Relaxed structures: amorphous Al42Hf27Nb20Si11 oxide

A learned potential made each cell by melting and quenching, and DFT then relaxed it at 0 K.

A cell of the glass, with its volume free (Al15Hf9Nb7O66Si4), relaxed in r2SCAN+rVV10:
101
Lattice="10.8128 0 0 0 10.8128 0 0 0 10.8128" pbc="T T T"
O 4.795 10.773 0.089
O 10.044 8.028 0.476
O 0.773 1.025 0.642
Hf 3.633 6.791 0.684
O 3.536 1.867 0.875
Hf 6.428 4.133 0.926
O 0.119 5.183 0.895
Nb 9.129 9.636 0.918
Al 7.433 1.263 1.098
O 7.808 5.984 1.132
O 2.914 4.943 1.252
O 5.35 5.936 1.284
O 4.737 8.454 1.355
O 2.5 10.054 1.678
Al 3.524 3.341 1.848
Si 1.214 0.13 1.893
O 8.887 0.515 1.944
O 8.009 2.985 1.874
O 7.899 8.782 1.91
Hf 4.419 10.421 2.003
O 6.259 0.615 2.241
O 5.186 3.52 2.26
Hf 6.419 7.341 2.301
O 10.799 9.816 2.278
O 2.182 7.12 2.432
Hf 1.29 5.168 2.489
O 2.086 3.27 2.865
O 1.295 0.807 3.433
Si 8.547 2.991 3.418
O 10.645 6.603 3.432
O 9.988 2.197 3.63
O 5.422 9.47 3.712
Hf 9.745 0.091 3.841
O 4.879 6.992 3.834
Nb 1.189 7.955 3.833
O 4.141 0.824 3.921
O 7.35 6.755 3.934
Al 0.988 2.617 4.145
O 8.644 4.447 4.116
Hf 6.177 0.558 4.265
O 7.4 2.234 4.329
O 0.542 4.366 4.306
O 2.636 9.334 4.327
Al 9.987 5.438 4.643
Al 4.21 8.478 4.552
O 8.05 10.235 4.604
Al 2.658 0.453 4.84
O 10.552 9.024 4.766
O 6.092 4.671 5.055
O 1.854 6.89 5.126
Nb 6.117 6.563 5.401
O 1.944 2.001 5.586
O 10.59 0.47 5.686
Nb 7.453 3.781 6.066
O 4.588 7.882 6.134
O 7.173 7.867 6.231
O 6.407 0.185 6.261
O 9.157 2.939 6.279
O 10.258 5.921 6.314
Si 10.575 9.78 6.25
Al 7.539 9.544 6.364
O 3.084 10.68 6.532
O 7.867 5.35 6.947
Hf 1.412 5.964 6.956
O 0.914 9.142 7.129
O 9.225 9.613 7.113
O 1.999 4.177 7.229
O 6.375 2.843 7.255
Al 1.984 2.436 7.388
O 5.22 5.783 7.387
Al 6.708 1.187 7.682
O 2.589 7.424 7.727
Al 9.671 2.481 7.906
Al 4.342 7.239 7.86
Nb 2.671 9.49 7.862
Al 9.392 5.512 7.966
O 7.206 9.673 8.241
O 8.425 1.229 8.25
O 0.489 1.723 8.311
O 0.313 6.12 8.613
O 4.444 8.902 8.58
O 3.187 2.039 8.659
O 9.564 3.965 8.723
O 5.53 0.699 8.832
Al 8.734 10.386 8.758
Al 5.24 5.098 9.007
O 2.067 10.382 9.324
O 8.946 6.565 9.435
O 4.276 6.483 9.598
Al 0.696 0.6 9.746
O 6.804 5.184 9.79
Hf 5.93 9.588 9.774
O 10.104 10.31 9.826
Nb 4.488 1.873 10.016
O 4.728 3.8 10.071
Si 7.629 6.462 10.382
O 6.828 7.864 10.396
Nb 0.102 6.575 10.459
O 1.782 7.242 10.589
O 7.712 10.584 10.644
O 6.469 2.259 10.81

A cell of the glass, with its volume free (Al15Hf10Nb7O68Si4), relaxed in r2SCAN+rVV10:
104
Lattice="10.7009 0 0 0 10.7009 0 0 0 10.7009" pbc="T T T"
O 7.292 2.81 0.357
O 10.428 4.472 0.424
Si 10.114 7.957 0.548
O 10.382 9.526 0.5
Si 10.299 0.442 0.644
Al 2.923 0.414 0.674
O 1.193 0.801 0.757
O 2.681 5.222 0.799
Nb 3.459 3.426 1.234
O 0.555 7.097 1.218
O 8.626 7.837 1.163
O 7.675 0.264 1.317
Hf 8.564 4.24 1.275
O 5.684 7.889 1.593
O 3.955 10.018 1.745
O 1.584 3.286 1.806
Hf 0.909 5.261 1.93
O 9.953 1.261 2.029
O 7.389 5.683 2.119
O 3.064 1.509 2.202
Nb 7.345 7.564 2.478
Al 1.133 1.626 2.556
O 4.572 3.68 2.622
O 9.801 5.023 2.795
Nb 4.25 8.345 2.816
O 8.065 3.174 2.965
O 2.356 8.263 2.968
Hf 7.98 1.134 3.083
Al 4.225 0.585 3.213
O 5.868 1.261 3.166
O 7.854 9.421 3.273
O 1.32 10.691 3.536
O 3.904 6.502 3.601
O 10.599 8.233 3.81
O 1.555 4.981 3.872
O 5.843 7.826 4.035
O 0.71 2.286 4.155
O 8.327 7.043 4.183
Hf 8.408 4.943 4.274
O 4.328 9.719 4.262
Hf 5.492 2.938 4.438
O 6.37 4.805 4.384
Nb 1.455 9.114 4.448
O 9.263 0.352 4.498
O 3.822 1.698 4.644
Al 5.312 6.144 4.684
Nb 9.065 9.07 4.708
Al 2.659 5.913 4.832
O 7.227 2.153 5.139
Al 0.852 3.804 5.064
O 9.817 3.981 5.389
O 4.081 5.105 5.555
O 2.259 7.494 5.616
Hf 0.235 1.018 5.775
O 10.647 9.598 5.817
Hf 5.759 9.02 5.87
O 2.246 10.481 6.041
Al 3.733 0.828 6.139
O 7.7 9.134 6.05
O 6.013 6.913 6.196
O 5.444 0.27 6.317
O 1.566 5.161 6.34
O 8.08 5.19 6.431
O 1.232 2.718 6.501
O 5.177 3.01 6.577
O 9.282 1.687 6.9
Al 9.123 3.608 7.018
Hf 6.832 1.68 7.051
Al 4.347 4.599 7.226
Si 7.026 6.14 7.199
O 10.471 7.062 7.353
Nb 1.739 6.913 7.476
O 4.813 8.784 7.663
Al 1.396 3.994 7.754
O 0.532 0.532 7.945
O 3.369 0.944 7.867
O 7.697 3.257 8.035
O 5.915 5.251 8.03
O 3.478 6.11 8.015
Al 2.042 10.41 8.018
O 7.867 7.187 8.104
O 2.041 8.609 8.105
O 3.127 3.625 8.231
O 10.33 4.099 8.219
Al 9.494 0.406 8.343
Si 9.369 7.803 8.308
O 7.653 0.396 8.383
O 9.47 9.341 8.447
Al 3.962 2.206 8.898
O 5.722 2.075 9.026
O 1.378 5.569 9.078
Nb 4.37 8.972 9.453
Hf 6.591 3.991 9.561
Al 10.186 5.249 9.578
O 9.914 7.146 9.771
O 2.879 10.137 9.835
Al 3.333 5.715 9.869
O 8.245 5.052 10.035
O 9.413 0.985 10.081
O 5.722 10.001 10.141
Hf 7.121 0.846 10.286
O 4.629 4.383 10.296
O 3.97 7.358 10.262
O 3.56 1.935 10.581

A cell of the glass, with its volume free (Al15Hf9Nb7O66Si4), relaxed in r2SCAN+rVV10:
101
Lattice="10.7547 0 0 0 10.7547 0 0 0 10.7547" pbc="T T T"
O 8.49 0.494 0.002
Nb 9.631 5.83 0.023
O 8.83 4.161 0.258
O 2.617 7.787 0.43
O 0.152 8.506 0.401
Hf 9.12 9.31 0.428
Al 2.351 6.09 0.555
O 2.075 10.432 0.584
O 6.788 2.676 0.689
O 5.827 0.216 1.034
Si 1.617 8.899 0.972
Al 6.027 8.98 1.34
O 9.76 2.286 1.491
O 9.946 5.992 1.942
O 6.034 7.261 1.97
O 7.687 9.301 1.994
O 10.022 10.394 2.035
O 2.618 5.45 2.074
Hf 7.95 3.028 2.345
Al 0.033 1.165 2.453
O 1.596 1.889 2.527
O 1.645 8.981 2.588
O 4.844 9.503 2.631
O 7.769 1.09 2.959
O 7.621 4.905 2.985
Hf 5.701 0.627 3.141
Al 8.61 10.311 3.133
O 6.044 2.706 3.47
Nb 6.492 6.467 3.519
O 3.739 0.94 3.737
Al 3.147 5.518 3.675
Nb 9.725 5.513 3.699
Hf 3.17 9.362 3.731
Si 2.594 2.127 3.755
O 9.629 3.577 3.822
O 4.973 5.32 3.845
O 3.395 3.549 3.853
O 8.445 7.017 3.976
O 0.736 5.948 4.068
O 10.338 1.018 4.203
O 3.351 7.388 4.172
O 9.079 9.541 4.616
O 6.225 10.611 4.827
O 1.721 10.239 4.944
Nb 5.347 3.578 5.017
O 6.069 7.553 5.001
Al 10.551 2.581 5.122
Al 10.714 10.161 5.069
O 1.688 2.254 5.155
Al 9.111 7.885 5.393
O 0.163 8.153 5.437
O 2.719 5.456 5.558
O 4.057 9.458 5.725
O 6.432 4.86 5.777
O 9.644 6.061 5.889
O 0.495 4.134 5.954
Nb 1.056 6.535 5.996
Hf 4.318 7.45 6.01
Al 2.256 3.733 6.152
O 6.231 2.188 6.342
O 3.989 3.229 6.279
O 9.384 2.593 6.472
Hf 5.705 10.72 6.716
O 2.351 7.883 6.794
O 10.703 10.43 6.828
Hf 2.296 9.985 6.876
O 8.588 8.343 6.982
O 3.79 0.719 7.139
O 7.758 0.326 7.244
Al 7.818 2.221 7.242
Hf 9.757 4.547 7.345
O 4.738 6.066 7.4
Al 9.126 9.996 7.517
Al 6.386 5.167 7.593
O 7.827 4.151 7.667
O 0.899 5.802 7.753
O 5.402 8.873 7.789
O 2.314 3.532 7.943
Hf 4.087 2.426 8.268
O 6.925 6.864 8.504
Al 8.558 7.594 8.64
O 5.306 4.105 8.732
O 9.424 6.071 8.801
O 1.906 10.273 8.769
O 5.699 1.15 8.856
O 8.267 2.148 9.055
O 10.62 3.644 9.08
Al 1.438 4.643 9.062
Al 4.335 5.568 9.064
Si 5.804 7.989 9.125
O 9.122 9.247 9.13
O 3.038 1.706 9.816
O 4.751 7.038 9.849
O 2.938 5.095 9.922
Si 1.926 0.553 9.99
O 0.402 1.238 10.105
Nb 9.675 2.374 10.261
O 6.396 8.969 10.301
Nb 6.73 1.139 10.436
O 0.745 5.603 10.556
O 8.511 7.349 10.75

A cell of the glass, with its volume free (Al15Hf10Nb7O68Si4), relaxed in r2SCAN+rVV10:
104
Lattice="10.7813 0 0 0 10.7813 0 0 0 10.7813" pbc="T T T"
O 2.976 9.407 0.011
Hf 10.417 6.703 0.056
Al 5.33 1.746 0.505
Nb 1.473 3.591 0.474
O 6.555 0.554 0.566
O 3.826 0.854 0.653
O 0.162 8.547 0.716
O 8.046 8.903 0.652
O 9.183 0.299 0.756
Hf 6.289 4.569 1.01
O 10.364 2.571 1.142
O 0.601 5.286 1.126
O 4.043 7.39 1.226
Si 7.698 10.46 1.171
O 6.832 6.642 1.386
O 5.298 2.938 1.794
O 7.956 3.813 1.932
O 9.542 6.726 2.099
O 2.109 3.306 2.19
Al 3.69 10.751 2.25
O 1.99 10.49 2.399
O 4.96 5.166 2.643
Hf 8.046 7.909 2.635
Hf 0.779 9.022 2.637
Nb 9.392 2.767 2.691
O 7.261 9.936 2.674
Al 0.13 5.863 2.814
O 9.674 9.457 2.843
Nb 4.802 7.037 2.937
O 1.423 7.101 2.861
O 4.524 9.336 3.107
O 4.537 1.017 3.439
O 10.456 4.257 3.375
O 8.369 1.339 3.465
Hf 4.535 3.073 3.67
O 0.151 1.903 3.835
O 6.437 7.281 3.811
Al 1.294 3.293 3.875
Al 8.51 10.337 3.989
O 2.024 5.027 4.288
O 3.627 7.185 4.399
O 2.797 2.664 4.639
O 8.404 8.538 4.632
O 10.608 6.249 4.708
O 6.316 2.976 4.794
O 0.917 8.557 4.829
Nb 5.177 10.275 4.77
Nb 1.841 6.804 4.922
O 6.904 0.205 5.002
Al 7.615 1.868 5.12
O 8.983 3.093 5.135
O 4.49 4.412 5.242
O 9.815 10.571 5.21
O 7.823 5.41 5.309
Al 10.106 8.835 5.622
Nb 9.633 4.875 5.67
O 5.59 8.8 5.736
O 0.643 3.572 5.827
Al 6.218 4.524 5.799
Hf 10.488 1.612 5.902
O 4.111 0.266 6.125
Hf 7.145 7.514 6.101
Hf 2.807 4.062 6.211
O 1.491 0.524 6.323
O 5.72 6.142 6.427
O 9.261 7.442 6.593
O 8.438 1.334 6.7
O 2.001 6.078 6.743
Si 2.929 0.917 7.018
O 3.148 2.465 7.346
O 7.795 9.468 7.327
O 10.695 9.311 7.371
O 9.561 4.812 7.479
O 6.502 3.998 7.564
Si 7.84 0.254 7.839
O 3.941 4.982 7.902
Al 9.218 8.532 7.943
O 10.764 1.503 7.989
Al 0.807 10.667 8.029
Al 5.76 5.583 8.156
O 7.064 7.032 8.19
O 6.498 1.034 8.276
O 2.61 0.131 8.468
Al 6.774 2.7 8.751
Nb 2.58 5.927 8.854
O 8.885 0.042 9.103
Al 9.334 4.392 9.155
O 0.805 6.418 9.244
O 8.468 2.859 9.334
O 3.575 7.363 9.35
O 9.295 8.134 9.6
O 0.053 3.723 9.761
Hf 10.146 1.673 9.929
O 0.501 10.521 9.857
O 5.936 5.635 9.979
O 5.883 3.04 10.225
O 8.759 5.689 10.209
Hf 7.163 7.335 10.173
Al 2.414 0.235 10.329
O 2.721 4.67 10.283
O 5.615 8.606 10.278
O 1.58 1.845 10.472
Al 9.822 9.637 10.549
Si 4.086 8.29 10.634

A cell of the glass, with its volume free (Al15Hf10Nb7O68Si4), relaxed in r2SCAN+rVV10:
104
Lattice="10.69 0 0 0 10.69 0 0 0 10.69" pbc="T T T"
O 7.775 2.145 0.04
Hf 4.462 7.079 0.109
Hf 5.812 1.457 0.206
Al 2.654 2.194 0.188
O 3.925 9.022 0.552
Nb 9.651 1.791 0.692
O 4.479 5.025 0.725
O 6.601 10.383 0.677
O 10.187 6.468 0.845
O 10.133 3.735 0.885
O 9.281 10.613 0.911
O 7.892 8.221 1.032
Al 1.034 7.382 1.134
O 1.318 9.071 1.498
O 2.682 3.228 1.641
O 5.406 2.582 1.692
O 7.742 5.553 1.849
Al 8.822 7.093 2.039
O 5.357 7.385 1.994
Nb 2.979 9.744 2.155
Al 4.363 3.877 2.257
O 0.051 1.314 2.426
O 8.402 2.434 2.398
O 1.79 6.375 2.398
Hf 6.349 9.118 2.408
O 4.867 10.623 2.436
O 2.481 0.736 2.618
Hf 9.099 4.288 2.581
Al 6.331 6.146 2.848
O 9.838 8.395 2.784
Nb 9.874 10.373 3.151
Hf 1.738 2.472 3.371
O 0.237 3.879 3.393
O 5.241 4.924 3.402
O 7.957 10.084 3.358
O 9.785 6.057 3.493
O 7.533 7.388 3.511
Al 4.759 1.15 3.744
O 3.189 8.763 3.68
O 3.908 2.712 3.825
Nb 1.081 5.634 3.889
Al 7.851 2.204 4.044
O 6.441 1.279 4.296
O 5.713 9.302 4.352
O 2.35 4.424 4.477
O 9.134 1.151 4.639
O 8.132 3.907 4.555
O 10.498 9.684 4.691
Hf 9.355 7.761 4.831
O 1.275 1.461 5.034
Al 7.036 10.346 4.963
O 0.869 7.088 5.097
O 3.932 0.477 5.191
Al 4.012 9.366 5.176
Nb 4.004 3.721 5.707
O 7.925 8.927 5.893
Si 8.686 4.572 6.019
O 8.857 6.172 5.958
Hf 10.26 1.809 6.216
O 10.114 3.795 6.223
O 2.372 9.54 6.161
Al 2.442 0.756 6.348
O 5.455 2.741 6.376
O 4.071 5.422 6.403
Al 1.413 8.142 6.421
O 4.674 8.327 6.482
O 2.851 2.66 6.602
O 6.253 10.588 6.565
O 10.402 8.402 6.852
O 8.531 1.668 7.171
Nb 6.509 8.691 7.228
Al 5.361 1.234 7.293
O 7.669 4.301 7.258
O 0.895 0.913 7.485
Al 4.206 6.81 7.533
O 6.133 6.795 7.488
O 2.221 7.028 7.649
O 3.833 0.426 7.853
Si 9.891 8.347 8.357
O 8.365 7.806 8.601
Hf 7.922 2.733 8.702
O 6.179 1.609 8.828
Hf 7.29 5.845 8.856
O 4.188 8.193 8.937
O 6.524 9.533 8.875
Al 0.428 0.529 9.147
O 4.001 5.717 9.062
Si 1.583 6.503 9.093
O 9.807 9.817 9.092
O 0.174 7.374 9.165
O 1.747 9.88 9.288
O 9.716 1.756 9.418
O 6.141 4.202 9.413
O 1.04 5.017 9.387
Nb 3.523 9.933 9.367
O 8.846 4.703 9.465
O 3.746 3.062 9.78
Si 4.579 4.412 9.865
O 6.296 6.855 10.174
Hf 8.032 9.478 10.29
Al 10.28 5.041 10.375
O 2.239 7.03 10.515
O 1.059 1.477 10.588
O 3.783 0.746 10.652

A cell of the glass, with its volume free (Al15Hf9Nb7O66Si4), relaxed in r2SCAN+rVV10:
101
Lattice="10.7904 0 0 0 10.7904 0 0 0 10.7904" pbc="T T T"
O 3.146 1.028 0.249
Al 9.818 1.653 0.409
O 0.958 3.178 0.412
O 9.189 6.842 0.425
O 8.857 3.105 0.725
Al 0.948 9.99 0.697
O 8.619 0.376 0.769
Si 2.421 7.516 0.894
O 0.889 6.838 0.969
O 5.234 9.995 0.958
O 0.479 0.826 1.131
O 5.327 7.412 1.102
Si 4.642 3.275 1.152
Al 1.916 1.915 1.398
O 2.266 9.017 1.422
O 10.289 9.155 1.387
O 3.094 3.509 1.547
Si 10.207 7.518 1.475
Hf 8.058 4.837 1.569
O 3.048 6.178 1.632
Al 4.192 0.425 1.739
O 5.501 4.571 1.683
Hf 1.384 4.694 1.676
O 5.281 1.945 1.849
O 7.497 9.309 1.922
O 10.155 4.848 2.119
Al 4.755 6.079 2.09
Al 9.043 10.336 2.377
Nb 5.805 8.735 2.561
O 2.845 1.062 2.704
O 7.649 6.433 2.794
O 1.214 2.837 3.011
O 7.52 3.498 2.955
O 10.106 7.203 3.042
O 4.629 10.09 3.223
O 9.529 0.992 3.435
O 4.85 7.078 3.488
O 1.428 5.525 3.671
Al 10.354 5.524 3.765
Nb 6.066 2.785 3.877
O 4.244 3.34 3.938
O 9.174 9.424 3.936
Al 10.548 2.326 3.97
Al 2.816 2.226 4.051
O 6.12 1.027 4.346
Hf 8.39 7.555 4.378
O 6.496 8.678 4.403
O 10.178 3.917 4.645
O 9.672 6.244 5.241
Nb 4.675 10.625 5.247
O 3.277 1.01 5.344
O 0.381 1.354 5.366
Nb 2.257 5.129 5.351
O 6.968 6.256 5.415
O 2.22 3.253 5.517
O 6.641 3.556 5.507
Hf 5.155 7.355 5.541
O 3.949 8.952 5.513
Hf 9.65 10.638 5.525
O 3.847 5.86 5.815
Al 10.086 4.701 6.283
Si 7.122 4.89 6.305
O 8.501 8.874 6.293
O 8.371 0.982 6.428
O 1.004 5.607 6.532
Al 1.271 2.207 6.634
O 5.684 0.001 6.8
O 0.358 9.937 6.82
O 8.526 4.674 6.997
O 0.093 3.379 7.223
O 5.891 7.964 7.292
O 5.996 5.092 7.452
O 2.535 7.792 7.646
Hf 6.938 1.219 7.801
Nb 7.522 8.588 7.885
O 5.122 2.546 7.975
Nb 1.589 9.369 8.101
O 2.106 2.167 8.227
O 3.094 10.499 8.182
O 8.467 7.188 8.541
O 7.884 10.328 8.743
O 7.451 2.928 8.759
Al 2.031 6.664 8.885
Hf 3.877 1.339 9.105
Nb 5.858 4.194 9.093
O 0.445 7.387 9.062
Hf 0.779 3.502 9.155
O 9.964 4.831 9.434
O 2.031 5.029 9.392
O 9.969 2.172 9.519
Al 9.763 6.576 9.519
O 5.782 0.666 9.6
O 5.002 5.765 9.676
Al 8.732 3.566 9.769
O 6.365 8.519 9.759
O 0.957 9.888 9.775
Al 5.043 7.427 10.137
O 3.135 7.546 10.201
O 4.671 3.135 10.329
O 7.34 4.743 10.37
Hf 6.941 10.243 10.664
